Relaxed structures: I4/mcm Mo2B(101) on C2/c Bi2Se3O10(100)

6 cells of Mo2B(101) on 2 of Bi2Se3O10(100), with [10-1] along [010]; the film is strained by +1.7% and −3.3% in the plane and +0.7% along its normal. The learned potential PET-MAD placed the film on the substrate, for up to three pairs of terminations. DFT then relaxed up to 6 Å on each side of the interface, with the rest of the substrate held and the rest of the film rigid, and the same atoms of each slab alone.

The interface (42 B, 24 Bi, 84 Mo, 120 O and 36 Se atoms), relaxed in r2SCAN+rVV10:
306
Lattice="7.4169 0 0 0 16.0572 0 0 0 50.4" pbc="T T F"
O 2.731 4.581 7.466
O 2.731 12.61 7.466
O 4.825 6.294 7.989
O 4.825 14.323 7.989
Se 4.048 4.921 8.323
Se 4.048 12.95 8.323
O 5.055 3.587 8.538
O 5.055 11.616 8.538
O 6.053 1.399 9.755
O 6.053 9.428 9.755
Se 0.421 3.93 9.878
Se 6.616 7.856 9.919
Se 0.421 11.959 9.878
Se 6.616 15.885 9.919
O 3.583 4.991 10.002
O 3.583 13.019 10.002
O 0.79 5.569 10.134
O 0.79 13.597 10.134
Bi 4.644 2.897 10.719
Bi 4.644 10.926 10.719
O 1.562 3.025 10.759
Bi 2.533 6.809 10.821
O 1.562 11.053 10.759
Bi 2.533 14.838 10.821
O 5.446 7.113 10.931
O 5.446 15.141 10.931
O 0.48 0.028 11.124
O 6.557 3.883 11.093
O 0.48 8.057 11.124
O 6.557 11.911 11.093
O 2.877 0.779 12.387
O 2.877 8.808 12.387
O 5.398 1.629 12.635
O 4.517 4.747 12.566
O 2.052 5.735 12.61
O 5.398 9.657 12.635
O 4.517 12.776 12.566
O 2.052 13.764 12.61
Bi 0.954 1.98 12.706
Bi 0.954 10.009 12.706
Bi 6.289 6.097 12.772
Bi 6.289 14.125 12.772
O 2.705 3.248 13.386
O 2.705 11.277 13.386
Se 4.204 0.907 13.575
Se 3.153 4.854 13.624
O 4.59 7.267 13.575
Se 4.204 8.935 13.575
Se 3.153 12.882 13.624
O 4.59 15.296 13.575
O 0.087 3.872 14.044
O 7.329 7.886 14.044
O 0.087 11.901 14.044
O 7.329 15.915 14.044
O 1.726 1.313 15.157
O 5.691 5.327 15.157
O 1.726 9.341 15.157
O 5.691 13.355 15.157
Se 6.581 3.958 15.416
Se 0.836 7.972 15.416
Se 6.581 11.986 15.416
Se 0.836 16 15.416
O 5.691 2.588 15.675
O 1.726 6.603 15.675
O 5.691 10.617 15.675
O 1.726 14.631 15.675
O 7.329 0.029 16.789
O 0.087 4.043 16.789
O 7.329 8.057 16.789
O 0.087 12.072 16.789
Se 3.155 2.959 17.205
Se 4.262 6.973 17.205
Se 3.155 10.987 17.205
Se 4.262 15.002 17.205
O 4.645 0.603 17.261
O 2.772 4.617 17.261
O 4.645 8.632 17.261
O 2.772 12.646 17.261
Bi 6.337 1.843 18.07
Bi 1.079 5.857 18.07
Bi 6.337 9.871 18.07
Bi 1.079 13.885 18.07
O 1.956 2.198 18.166
O 5.461 6.212 18.166
O 1.956 10.227 18.166
O 5.461 14.241 18.166
O 4.435 3.033 18.419
O 2.982 7.047 18.419
O 4.435 11.062 18.419
O 2.982 15.076 18.419
O 6.691 3.907 19.681
O 0.726 7.921 19.681
O 6.691 11.935 19.681
O 0.726 15.95 19.681
O 5.665 0.728 19.934
O 1.752 4.742 19.934
O 5.665 8.756 19.934
O 1.752 12.771 19.934
Bi 2.629 1.083 20.03
Bi 4.788 5.097 20.03
Bi 2.629 9.112 20.03
Bi 4.788 13.126 20.03
O 0.937 2.323 20.838
O 6.48 6.337 20.838
O 0.937 10.351 20.838
O 6.48 14.366 20.838
Se 0.554 3.981 20.895
Se 6.863 7.996 20.895
Se 0.554 12.01 20.895
Se 6.863 16.024 20.895
O 3.621 2.897 21.311
O 3.796 6.911 21.311
O 3.621 10.925 21.311
O 3.796 14.94 21.311
O 1.982 0.337 22.425
O 5.434 4.352 22.425
O 1.982 8.366 22.425
O 5.434 12.38 22.425
Se 4.545 2.982 22.684
Se 2.872 6.997 22.684
Se 4.545 11.011 22.684
Se 2.872 15.025 22.684
O 5.434 1.613 22.942
O 1.982 5.627 22.942
O 5.434 9.642 22.942
O 1.982 13.656 22.942
O 3.621 3.068 24.056
O 3.796 7.082 24.056
O 3.621 11.097 24.056
O 3.796 15.111 24.056
Se 0.703 2.01 24.321
O 6.518 15.625 24.396
Se 6.956 6.125 24.544
Se 6.83 13.928 24.454
Se 0.509 9.991 24.638
O 0.981 11.642 24.612
O 1.008 3.659 24.739
O 6.486 7.733 24.812
Bi 4.841 0.75 25.282
O 1.728 1.118 25.299
O 6.681 2.097 25.339
O 5.736 5.228 25.333
Bi 2.671 12.847 25.309
Bi 2.764 4.898 25.367
O 5.677 13.248 25.404
Bi 4.804 8.949 25.536
O 1.57 9.245 25.685
O 0.793 14.08 25.68
O 0.797 6.045 25.767
O 6.593 10.195 25.804
Bi 6.776 3.804 26.815
O 3.26 15.348 26.925
O 4.78 2.806 27.005
O 5.81 15.71 27.033
O 2.333 3.549 27.144
O 4.545 11.014 27.133
Bi 0.997 15.826 27.097
O 2.045 11.882 27.297
O 5.474 7.952 27.528
O 3.814 5.92 27.584
O 0.099 1.844 27.808
O 2.836 9.403 27.845
Bi 6.443 11.983 27.824
Bi 0.767 8.537 27.951
O 4.693 13.493 28.018
Se 4.55 15.156 28.109
Se 3.189 11.021 28.215
Se 3.597 3.252 28.277
Se 4.429 7.088 28.592
O 3.215 1.702 28.939
O 7.132 10.067 28.877
O 6.59 3.648 29.304
Se 7.401 2.116 29.496
Se 0.472 14.186 29.519
O 5.699 6.339 29.629
O 5.995 1.063 29.83
O 5.54 11.675 29.851
O 1.979 3.66 29.962
O 1.769 8.621 29.955
O 3.238 14.377 30.233
Mo 2.561 1.991 31.048
Mo 6.26 10.135 30.952
Mo 6.163 4.642 31.118
Mo 2.436 12.676 31.132
Mo 2.503 7.308 31.184
B 4.198 14.411 31.244
Mo 6.292 15.35 31.259
Mo 1.872 4.548 31.647
Mo 5.605 7.191 31.6
B 4.329 9.027 31.593
Mo 1.793 9.845 31.598
Mo 1.827 15.242 31.576
Mo 5.54 1.819 31.739
B 4.273 3.629 31.697
B 0.522 6.292 31.66
B 0.532 11.63 31.669
Mo 5.59 12.576 31.664
B 0.642 0.966 31.766
Mo 4.105 0.059 32.923
Mo 0.363 2.806 32.912
Mo 4.073 5.468 32.918
Mo 0.337 8.127 32.917
Mo 4.046 10.813 32.853
Mo 0.381 13.477 32.92
B 5.524 9.015 33.008
B 1.863 0.954 33.09
B 5.503 3.649 33.113
B 1.777 11.629 33.106
B 1.788 6.32 33.153
B 5.601 14.339 33.216
Mo 3.4 13.428 33.392
Mo 3.384 2.684 33.521
Mo 7.079 5.381 33.511
Mo 3.395 8.065 33.475
Mo 7.066 10.704 33.5
Mo 7.119 0.045 33.566
Mo 5.671 1.897 34.731
Mo 1.963 4.559 34.711
Mo 5.664 7.258 34.714
Mo 1.962 9.914 34.699
Mo 5.654 12.57 34.714
Mo 1.979 15.255 34.694
B 3.493 11.685 35.013
B 7.202 14.328 35.049
B 3.525 0.948 35.065
B 7.237 3.639 35.073
B 3.514 6.318 35.054
B 7.238 8.987 35.077
Mo 1.298 1.856 35.283
Mo 4.99 4.534 35.285
Mo 1.291 7.205 35.292
Mo 4.991 9.892 35.25
Mo 1.289 12.563 35.264
Mo 4.984 15.226 35.304
Mo 7.237 0.055 36.53
Mo 3.529 2.731 36.53
Mo 7.237 5.407 36.53
Mo 3.529 8.084 36.53
Mo 7.237 10.76 36.53
Mo 3.529 13.436 36.53
B 5.044 0.959 36.821
B 1.336 3.635 36.821
B 5.044 6.311 36.821
B 1.336 8.987 36.821
B 5.044 11.663 36.821
B 1.336 14.34 36.821
Mo 2.848 0.059 37.108
Mo 6.556 2.735 37.108
Mo 2.848 5.411 37.108
Mo 6.556 8.087 37.108
Mo 2.848 10.763 37.108
Mo 6.556 13.44 37.108
Mo 1.391 1.838 38.345
Mo 5.1 4.514 38.345
Mo 1.391 7.19 38.345
Mo 5.1 9.866 38.345
Mo 1.391 12.542 38.345
Mo 5.1 15.219 38.345
B 6.553 0.947 38.56
B 2.844 3.624 38.56
B 6.553 6.3 38.56
B 2.844 8.976 38.56
B 6.553 11.652 38.56
B 2.844 14.328 38.56
Mo 4.41 1.885 38.929
Mo 0.702 4.561 38.929
Mo 4.41 7.237 38.929
Mo 0.702 9.913 38.929
Mo 4.41 12.589 38.929
Mo 0.702 15.266 38.929
Mo 3.043 -0.001 40.12
Mo 6.752 2.675 40.12
Mo 3.043 5.351 40.12
Mo 6.752 8.027 40.12
Mo 3.043 10.703 40.12
Mo 6.752 13.38 40.12
B 0.948 0.92 40.54
B 4.656 3.596 40.54
B 0.948 6.272 40.54
B 4.656 8.949 40.54
B 0.948 11.625 40.54
B 4.656 14.301 40.54
Mo 6.03 0.104 40.742
Mo 2.322 2.78 40.742
Mo 6.03 5.456 40.742
Mo 2.322 8.133 40.742
Mo 6.03 10.809 40.742
Mo 2.322 13.485 40.742
Mo 4.516 1.813 41.941
Mo 0.808 4.489 41.941
Mo 4.516 7.165 41.941
Mo 0.808 9.842 41.941
Mo 4.516 12.518 41.941
Mo 0.808 15.194 41.941
B 2.192 0.934 42.089
B 5.9 3.61 42.089
B 2.192 6.287 42.089
B 5.9 8.963 42.089
B 2.192 11.639 42.089
B 5.9 14.315 42.089
Mo 0.104 1.95 42.379
Mo 3.812 4.626 42.379
Mo 0.104 7.302 42.379
Mo 3.812 9.978 42.379
Mo 0.104 12.654 42.379
Mo 3.812 15.331 42.379

The strained slab of I4/mcm Mo2B(101) alone (42 B and 84 Mo atoms), relaxed in r2SCAN+rVV10:
126
Lattice="7.4169 0 0 0 16.0572 0 0 0 25.6" pbc="T T F"
Mo 2.689 1.612 7.227
Mo 6.397 4.288 7.227
Mo 2.689 6.964 7.227
Mo 6.397 9.64 7.227
Mo 2.689 12.316 7.227
Mo 6.397 14.993 7.227
B 0.583 0.639 7.49
B 4.291 3.315 7.49
B 0.583 5.991 7.49
B 4.292 8.667 7.49
B 0.583 11.344 7.49
B 4.291 14.02 7.49
Mo 5.699 1.54 7.713
Mo 1.991 4.217 7.713
Mo 5.699 6.893 7.713
Mo 1.99 9.569 7.713
Mo 5.699 12.245 7.713
Mo 1.991 14.921 7.713
Mo 0.472 2.458 8.853
Mo 4.18 5.134 8.853
Mo 0.472 7.81 8.853
Mo 4.18 10.486 8.853
Mo 0.472 13.162 8.853
Mo 4.181 15.839 8.853
B 1.877 0.637 9.107
B 5.585 3.313 9.107
B 1.877 5.989 9.108
B 5.585 8.665 9.107
B 1.877 11.342 9.108
B 5.585 14.018 9.108
Mo 3.484 2.386 9.486
Mo 7.192 5.062 9.486
Mo 3.484 7.739 9.486
Mo 7.192 10.415 9.486
Mo 3.484 13.091 9.486
Mo 7.192 15.767 9.486
Mo 5.746 1.566 10.69
Mo 2.037 4.242 10.69
Mo 5.746 6.919 10.69
Mo 2.037 9.595 10.69
Mo 5.745 12.271 10.69
Mo 2.037 14.947 10.69
B 3.586 0.641 11.025
B 7.294 3.317 11.025
B 3.586 5.993 11.025
B 7.294 8.669 11.025
B 3.586 11.346 11.025
B 7.294 14.022 11.025
Mo 1.363 1.546 11.256
Mo 5.072 4.223 11.256
Mo 1.363 6.899 11.256
Mo 5.072 9.575 11.256
Mo 1.363 12.251 11.256
Mo 5.071 14.928 11.256
Mo 3.602 2.417 12.511
Mo 7.31 5.093 12.511
Mo 3.602 7.769 12.511
Mo 7.31 10.445 12.511
Mo 3.602 13.121 12.511
Mo 7.31 15.798 12.511
B 5.117 0.644 12.802
B 1.409 3.32 12.802
B 5.117 5.997 12.802
B 1.409 8.673 12.802
B 5.117 11.349 12.802
B 1.409 14.025 12.802
Mo 6.63 2.42 13.09
Mo 2.921 5.096 13.09
Mo 6.63 7.773 13.09
Mo 2.921 10.449 13.09
Mo 6.63 13.125 13.09
Mo 2.921 15.801 13.09
Mo 1.464 1.523 14.326
Mo 5.173 4.199 14.326
Mo 1.464 6.875 14.326
Mo 5.173 9.552 14.326
Mo 1.464 12.228 14.326
Mo 5.173 14.904 14.326
B 6.626 0.633 14.541
B 2.918 3.309 14.541
B 6.626 5.985 14.541
B 2.918 8.662 14.541
B 6.626 11.338 14.541
B 2.918 14.014 14.541
Mo 4.484 1.57 14.91
Mo 0.775 4.246 14.91
Mo 4.484 6.923 14.91
Mo 0.775 9.599 14.91
Mo 4.484 12.275 14.91
Mo 0.775 14.951 14.91
Mo 6.825 2.36 16.101
Mo 3.117 5.037 16.101
Mo 6.825 7.713 16.101
Mo 3.117 10.389 16.101
Mo 6.825 13.065 16.101
Mo 3.117 15.741 16.101
B 1.021 0.606 16.521
B 4.729 3.282 16.521
B 1.021 5.958 16.521
B 4.729 8.634 16.521
B 1.021 11.31 16.521
B 4.729 13.986 16.521
Mo 2.395 2.466 16.723
Mo 6.103 5.142 16.723
Mo 2.395 7.818 16.723
Mo 6.103 10.494 16.723
Mo 2.395 13.17 16.723
Mo 6.103 15.847 16.723
Mo 4.59 1.499 17.922
Mo 0.881 4.175 17.922
Mo 4.59 6.851 17.922
Mo 0.881 9.527 17.922
Mo 4.59 12.203 17.922
Mo 0.881 14.88 17.922
B 2.265 0.62 18.07
B 5.973 3.296 18.07
B 2.265 5.972 18.07
B 5.973 8.648 18.07
B 2.265 11.324 18.07
B 5.973 14.001 18.07
Mo 0.177 1.635 18.36
Mo 3.885 4.311 18.36
Mo 0.177 6.987 18.36
Mo 3.885 9.664 18.36
Mo 0.177 12.34 18.36
Mo 3.885 15.016 18.36
